Relaxed structures: amorphous As27Ge18Ga10Te45

A learned potential made each cell by melting and quenching, and set its density. DFT then relaxed only the atoms.

A cell of the glass (As22Ga8Ge14Te36), relaxed in r2SCAN-D3:
80
Lattice="13.6118 0 0 0 13.6118 0 0 0 13.6118" pbc="T T T"
Te 10.341 4.656 0.021
Ge 2.033 12.329 0.374
As 8.38 8.248 0.561
Te 13.139 1.898 0.751
Ga 2.125 5.402 1.134
Te 6.158 11.877 1.231
Te 3.263 7.709 1.494
Te 11.285 12.736 1.817
As 8.415 1.199 1.874
Ga 11.372 8.993 1.86
Te 4.029 1.502 2.218
Te 6.883 4.922 2.206
As 9.681 10.719 2.406
As 1.425 12.573 2.75
Ge 1.096 1.632 2.915
Ge 6.41 2.341 2.868
Te 0.136 9.585 2.977
Te 10.858 6.73 3.085
Ga 5.042 6.829 3.119
Te 0.702 4.446 3.17
As 9.951 2.433 3.376
Ge 3.848 12.697 3.637
Te 6.171 9.064 3.908
As 10.858 0.224 4.161
As 12.886 1.447 4.809
Ge 1.61 6.473 4.844
As 9.954 10.556 4.795
Te 7.17 12.957 4.905
Te 4.104 5.302 4.999
As 9.621 8.06 4.971
Ge 12.35 10.089 5.104
As 6.378 1.824 5.311
Ge 8.659 2.632 5.586
Te 2.875 0.554 5.919
Te 8.216 5.163 5.948
Ge 0.374 0.002 6.436
As 6.762 8.48 6.384
Te 11.692 8.016 6.568
Te 12.026 3.422 6.679
Te 2.689 8.86 6.69
As 0.243 11.164 6.69
Ga 4.665 7.127 6.824
As 10.144 1.604 7.328
Te 0.963 5.357 7.251
As 7.556 12.427 7.499
Te 5.686 10.526 7.738
Ga 7.176 5.425 8.351
Ga 3.609 0.147 8.466
As 12.219 10.99 8.507
As 1.582 7.513 8.632
Te 6.189 0.613 8.775
Te 13.595 1.139 8.934
Te 4.687 5.504 8.891
Te 8.564 7.633 9.001
Te 2.421 2.313 9.345
Te 11.597 4.763 9.346
Ge 9.926 2.781 9.573
Te 13.081 8.779 9.721
Te 2.677 11.654 9.722
Ga 6.979 9.54 9.941
Ge 0.169 12.267 9.927
As 7.996 4.1 10.308
Te 8.292 11.401 11.085
As 9.088 6.12 11.25
Te 2.497 5.758 11.414
Te 10.285 1.078 11.538
Te 5.293 8.662 11.761
As 6.801 2.87 12.077
Ge 12.477 3.768 12.152
As 12.812 12.147 12.174
As 0.778 0.407 12.638
Ge 7.101 6.87 12.557
Te 4.397 12.459 12.815
Te 0.155 6.124 12.909
Te 0.867 10.233 12.882
Te 10.723 8.55 12.961
Ga 7.207 10.157 13.133
As 3.49 4.011 13.171
Ge 8.91 2.485 13.337
Ge 5.875 4.813 13.335

A cell of the glass (As22Ga8Ge15Te37), relaxed in r2SCAN-D3:
82
Lattice="13.727 0 0 0 13.727 0 0 0 13.727" pbc="T T T"
Te 8.027 7.432 0.148
Ge 2.038 2.564 0.165
Te 5.672 4.106 0.164
Te 9.451 1.164 0.403
Ge 11.206 13.016 0.706
Te 1.743 13.379 0.686
Te 13.181 3.072 0.904
As 10.503 10.728 1.511
As 7.533 10.509 1.758
Te 1.791 8.51 2.013
Te 4.761 10.418 2.126
Ga 13.221 13.182 2.096
As 3.668 6.632 2.199
Te 3.322 2.895 2.552
Ge 11.847 5.114 2.675
Te 12.801 10.597 2.744
As 5.69 7.949 2.8
As 6.382 12.372 2.943
Ga 9.288 1.516 2.976
Te 7.636 5.025 2.953
Ge 13.236 1.774 3.176
Te 7.006 2.473 3.801
Te 9.884 12.91 4.046
Te 0.418 5.56 4.139
Te 11.108 2.943 4.3
Ge 1.418 3.006 4.268
Te 10.666 7.389 4.286
Ga 8.85 5.758 5.115
As 5.231 8.206 5.176
Ge 6.447 11.773 5.356
Te 0.442 13.187 5.49
Te 8.186 9.816 5.602
Te 4.9 5.685 5.754
Ga 12.711 7.033 5.933
Te 2.536 7.89 5.867
Te 0.182 9.352 6.134
Te 3.964 11.635 6.149
Ge 11.554 13.234 6.059
Te 3.172 2.496 6.185
Te 7.443 13.632 6.88
Te 13.241 2.826 7.391
Te 8.537 5.21 7.62
Ga 3.804 9.47 7.671
Te 11.211 11.277 7.704
As 11.316 1.092 7.974
Ge 6.177 6.252 7.96
As 1.177 12.972 7.978
Ge 1.761 1.633 8.226
Te 11.62 6.206 8.183
As 8.175 9.75 8.211
Ge 5.996 8.68 8.507
As 1.649 5.711 8.749
Ge 7.296 12.032 8.943
Te 5.086 1.534 9.03
As 12.678 13.114 9.131
As 13.248 4.566 9.396
As 0.551 7.727 9.701
Te 2.174 9.779 9.727
As 5.212 11.499 10.272
As 2.88 2.059 10.422
Te 5.384 5.43 10.353
Te 8.72 13.65 10.479
Ge 2.876 4.57 10.584
As 5.656 9.127 10.897
As 10.036 9.026 11.022
Ge 6.722 1.537 11.092
Te 13.325 1.534 11.33
Te 9.693 4.42 11.276
Ga 7.204 3.9 11.733
As 0.87 13.095 11.95
Ga 0.971 7.362 12.131
Ge 7.846 9.332 12.079
Ga 9.968 6.811 12.199
Te 12.193 11.925 12.161
As 5.433 11.891 12.708
As 2.207 5.314 12.852
Te 5.31 0.717 13.137
Te 2.19 9.454 13.116
Ge 11.237 9.596 13.121
As 7.824 11.527 13.225
As 4.349 6.404 13.523
Te 12.344 7.232 13.601

A cell of the glass (As22Ga8Ge15Te37), relaxed in r2SCAN-D3:
82
Lattice="13.727 0 0 0 13.727 0 0 0 13.727" pbc="T T T"
As 7.676 4.903 0.22
Te 1.511 3.561 0.424
Te 9.343 7.54 1.018
Te 0.508 1.054 1.256
Ga 4.081 3.653 1.333
Te 6.309 11.154 1.345
Te 10.939 11.632 1.385
Te 4.562 1.118 1.732
Te 13.372 7.954 1.735
Ga 0.905 10.262 1.818
Ga 7.174 1.379 1.988
Ga 11.093 9.133 2.053
Te 7.58 3.919 2.603
Te 4.247 5.959 2.578
Te 3.104 9.472 2.919
Te 13.248 12.122 3.074
Te 11.615 5.052 3.337
Ge 9.379 6.436 3.729
Te 8.403 13.469 3.684
As 10.496 2.726 3.838
Te 2.403 12.905 4.144
Te 12.733 1.53 4.65
As 13.322 7.46 4.695
Te 10.96 8.705 4.705
Ge 3.897 5.529 5.123
Ge 1.719 8.928 5.074
Te 2.069 3.572 5.264
Te 5.55 1.92 5.491
Ge 3.062 1.178 5.85
As 9.63 3.769 5.907
As 7.342 0.098 6.026
Ge 1.539 11.246 6.028
As 6.194 5.22 6.087
Te 6.981 7.751 6.091
Te 4.939 11.317 6.295
As 2.851 7.326 6.549
Te 12.743 11.629 6.488
Ga 4.808 8.78 7.135
As 8.833 1.769 7.171
As 12.847 1.849 7.206
Ge 11.719 4.033 7.269
Te 12.751 6.487 7.382
Ge 9.825 6.928 7.356
As 10.876 0.575 7.98
As 2.947 11.726 7.962
As 2.472 0.403 8.136
Te 9.963 9.505 8.296
Te 5.205 4.943 8.475
Te 4.806 0.97 9.162
As 6.758 10.783 9.326
Te 13.149 11.785 9.284
Ga 7.434 3.955 9.431
Ga 12.324 9.318 9.54
As 4.728 9.407 9.541
Ge 8.026 1.578 9.619
Te 1.524 8.688 9.589
Ge 11.268 3.967 9.683
Te 9.329 5.786 9.95
Te 1.714 4.455 10.087
As 10.487 1.676 10.173
As 8.278 9.1 10.306
Ge 2.964 6.721 10.831
As 5.459 7.403 10.769
Te 0.164 1.178 10.933
Ge 12.759 5.225 11.298
As 6.712 11.964 11.52
Ga 2.228 2.458 11.852
Te 4.363 0.937 11.991
Te 11.907 8.679 12.076
Ge 0.813 8.981 12.111
As 8.8 10.767 12.066
Ge 12.02 11.636 12.539
As 8.957 3.241 12.561
Te 5.327 4.473 12.818
As 4.923 10.812 12.861
Ge 12.336 0.924 13.046
As 5.424 8.401 13.089
Te 1.049 11.446 13.135
Te 11.557 3.653 13.338
Te 2.186 7.116 13.3
Te 8.518 0.894 13.503
Ge 7.629 9.321 13.724

A cell of the glass (As22Ga8Ge14Te36), relaxed in r2SCAN-D3:
80
Lattice="13.6118 0 0 0 13.6118 0 0 0 13.6118" pbc="T T T"
As 6.673 8.9 0.307
Te 8.141 5.337 0.357
Te 8.432 10.824 0.674
As 2.831 12.766 0.748
Ga 1.122 0.892 1.12
Ge 5.027 10.627 1.109
As 1.932 3.253 1.379
As 1.31 10.961 1.455
Te 8.562 0.83 1.821
As 11.614 3.305 1.787
Te 10.637 8.457 1.852
As 7.208 7.167 2.006
Te 3.072 9.109 2.116
Ge 6.064 3.604 2.283
Te 4.838 6.044 2.468
Ge 11.436 10.915 2.926
Te 4.308 1.617 2.952
As 0.138 3.857 3.036
Te 0.628 6.403 3.157
Ga 6.508 0.312 3.333
Te 13.471 0.365 3.376
Te 10.266 4.64 3.505
Ga 11.723 6.84 3.607
Te 5.8 11.396 3.738
Ge 1.262 11.77 3.736
Te 9.197 10.973 4.361
Ge 7.286 4.075 4.673
Te 13.326 9.96 4.804
Ge 3.477 11.807 4.963
Te 4.749 4.32 5.448
Te 7.487 1.468 5.638
Ge 12.95 3.629 5.587
As 3.154 0.42 6.029
Te 11.252 1.708 6.031
Te 10.816 7.504 5.991
As 3.583 9.887 6.536
Ge 5.07 1.971 6.554
Ge 12.328 5.659 6.97
Ga 1.187 9.303 7.004
Te 9.99 11.829 6.975
Te 7.246 8.594 7.112
Te 1.388 3.109 7.21
Te 1.205 6.626 7.236
As 6.142 12.247 7.724
Te 0.339 12.605 7.763
Te 8.626 4.888 8.169
Ge 8.025 10.723 8.321
As 2.846 13.263 8.334
As 11.185 2.126 8.583
Te 4.616 6.072 8.571
As 4.067 11.124 8.596
Ge 13.587 1.428 8.7
As 11.257 4.618 9.046
As 11.455 9.362 9.24
Ge 7.098 7.123 9.305
As 7.109 0.176 9.356
Te 5.345 2.143 9.36
As 0.347 9.538 9.452
Ga 7.376 3.76 10.217
As 1.074 7.218 10.162
As 3.594 7.734 10.347
As 10.807 11.537 10.304
Te 1.221 4.102 10.584
As 1.356 1.406 10.774
As 8.569 10.553 10.868
Te 10.588 7.688 11.052
Te 9.175 2.441 11.542
Ga 0.753 10.489 11.741
Te 6.859 12.493 11.745
Te 2.81 12.042 11.836
Ge 6.25 4.943 12.136
Te 13.025 1.282 12.602
Te 4.156 6.48 12.646
Te 11.998 11.311 12.7
Te 0.834 8.051 12.894
Ga 7.526 1.227 13.111
Ge 0.419 3.764 13.056
Ga 11.873 8.622 13.123
Te 5.263 2.658 13.28
Te 11.861 5.072 13.501

A cell of the glass (As22Ga8Ge15Te37), relaxed in r2SCAN-D3:
82
Lattice="13.727 0 0 0 13.727 0 0 0 13.727" pbc="T T T"
As 9.936 12.51 0.077
Ga 1.834 13.563 0.174
Te 1.43 9.174 0.274
Ge 4.919 9.138 0.387
Ge 8.851 10.311 0.394
Te 6.294 6.87 0.797
As 11.069 5.102 0.852
Te 13.253 12.564 0.943
As 11.535 2.647 0.963
Te 11.024 8.725 0.966
Te 4.122 12.868 1.138
As 6.751 10.402 1.657
Ge 7.452 1.184 1.975
Te 5.533 2.986 2.013
Te 2.524 5.531 2.23
As 1.655 3.024 2.31
As 9.033 4.998 2.309
Ge 9.514 2.561 2.42
As 7.487 8.268 2.658
As 12.92 3.05 3.005
As 12.477 5.468 2.97
Ge 11.339 9.278 3.575
As 7.104 13.021 3.578
Te 3.55 9.144 3.73
Ge 4.609 13.217 3.729
As 0.139 9.132 3.812
Te 10.321 11.673 3.79
Te 0.548 11.696 4.185
Ge 4.671 1.931 4.261
As 10.449 5.279 4.375
Ge 5.891 8.396 4.529
Te 10.287 1.681 4.767
Ge 2.994 5.442 4.806
Ga 3.161 11.511 4.839
As 10.107 7.678 5.004
Te 2.419 2.849 5.244
Te 5.534 5.901 5.334
Ge 7.953 0.698 5.46
Ga 9.119 11.042 6.069
Te 6.318 2.559 6.189
Te 13.08 4.594 6.232
As 0.161 8.476 6.21
Te 6.634 10.214 6.243
Ge 1.319 6.275 6.499
As 11.589 7.787 6.993
Te 2.716 12.107 7.365
Te 12.877 0.916 7.629
Te 8.533 13.132 7.61
Te 10.964 10.258 7.708
Ga 1.718 9.771 7.822
Te 3.795 8.248 7.922
As 3.937 4.454 8.095
Ga 12.256 3.371 8.446
Te 9.676 3.69 8.525
As 2.345 6.25 8.758
As 4.834 0.861 8.878
Te 2.654 2.397 9.263
Te 7.152 6.618 9.33
As 12.994 13.271 9.732
Ge 5.494 4.803 10.01
Te 0.309 9.607 10.036
As 6.364 2.41 10.206
Ga 9.246 5.487 10.453
Ge 9.036 1.939 10.698
Te 13.38 4.063 10.67
Ge 13.344 6.769 10.681
Te 10.818 7.581 10.757
As 4.829 13.305 11.038
Te 10.169 11.732 11.237
Te 4.848 9.36 11.419
Te 2.247 12.798 11.353
Te 11.882 0.848 11.575
Te 8.413 9.534 11.645
Ga 2.397 10.034 11.588
Ga 3.272 3.022 11.886
Te 3.939 5.541 11.955
As 5.267 1.687 12.304
Te 8.721 3.92 12.476
Te 0.649 6.628 13.155
Ge 12.763 10.37 13.156
Te 7.659 0.004 13.338
Te 1.197 2.401 13.383

A cell of the glass (As22Ga8Ge15Te36), relaxed in r2SCAN-D3:
81
Lattice="13.6596 0 0 0 13.6596 0 0 0 13.6596" pbc="T T T"
Te 3.924 9.972 0.199
Te 0.294 12.792 0.333
Ga 7.831 5.118 0.371
As 4.301 0.078 0.812
Ga 4.646 7.465 0.821
Ga 11.063 4.205 0.987
Te 12.62 6.555 0.968
Te 5.86 3.574 1.158
Te 1.783 3.35 1.381
Ge 0.304 1.257 1.852
Ge 11.87 9.873 1.883
As 6.914 11.731 1.887
Te 11.495 1.922 2.118
As 4.456 11.657 2.122
Te 9.272 5.223 2.568
As 1.081 6.645 2.584
As 0.652 9.978 2.562
Te 7.485 9.422 3.017
As 11.463 7.728 3.106
Te 11.149 12.109 3.135
As 4.301 6.841 3.398
Ge 6.421 4.101 3.627
As 0.867 4.435 3.64
Te 8.207 0.747 3.724
Ge 13.599 11.893 3.932
Te 1.28 0.437 4.097
As 6.597 6.472 4.166
As 0.031 8.175 4.215
Te 3.49 9.074 4.459
Ge 3.063 4.999 4.698
Te 4.485 2.881 4.897
Ge 8.185 2.991 4.972
Te 10.497 4.1 5.613
Ga 7.488 9.915 5.62
Ga 8.089 13.632 6.188
Ge 9.225 6.512 6.306
Te 10.091 10.075 6.411
Te 0.087 11.488 6.499
Te 6.08 11.992 6.504
As 6.741 5.861 6.575
Ge 6.348 8.232 7.038
As 3.872 8.601 6.978
As 12.257 13.59 7.011
Te 2.566 6.296 7.092
Ge 10.018 12.592 7.238
Te 7.477 2.212 7.571
Te 2.581 2.086 7.832
Te 12.473 7.655 8.262
Ge 10.34 3.509 8.368
Te 13.126 3.729 8.448
As 0.653 9.59 8.8
Ge 5 1.826 8.879
Te 9.555 6.014 8.952
Ga 6.838 11.508 9.05
As 10.619 9.574 9.252
Ge 12.97 13.278 9.358
Te 6.7 8.94 9.523
Te 3.157 11.863 9.458
As 9.24 11.925 9.481
Ga 1.68 0.354 9.612
As 2.963 5.044 9.651
Te 5.345 4.185 10.111
As 12.622 10.891 10.053
Ge 5.295 13.154 10.12
Ga 12.754 7.029 10.813
As 3.521 7.187 10.941
Te 11.66 1.166 11.009
Te 13.461 4.515 11.065
Te 1.285 8.596 11.223
Ge 9.504 13.507 11.328
Te 2.425 1.639 11.806
Te 10.62 8.076 12.033
Te 9.691 4.225 12.349
Te 7.811 1.574 12.441
As 5.952 13.224 12.583
As 2.635 12.927 12.833
Ge 11.768 10.303 13.033
Te 2.811 6.065 13.22
As 6.882 10.95 13.179
Te 6.964 7.458 13.36
Te 9.589 11.885 13.432
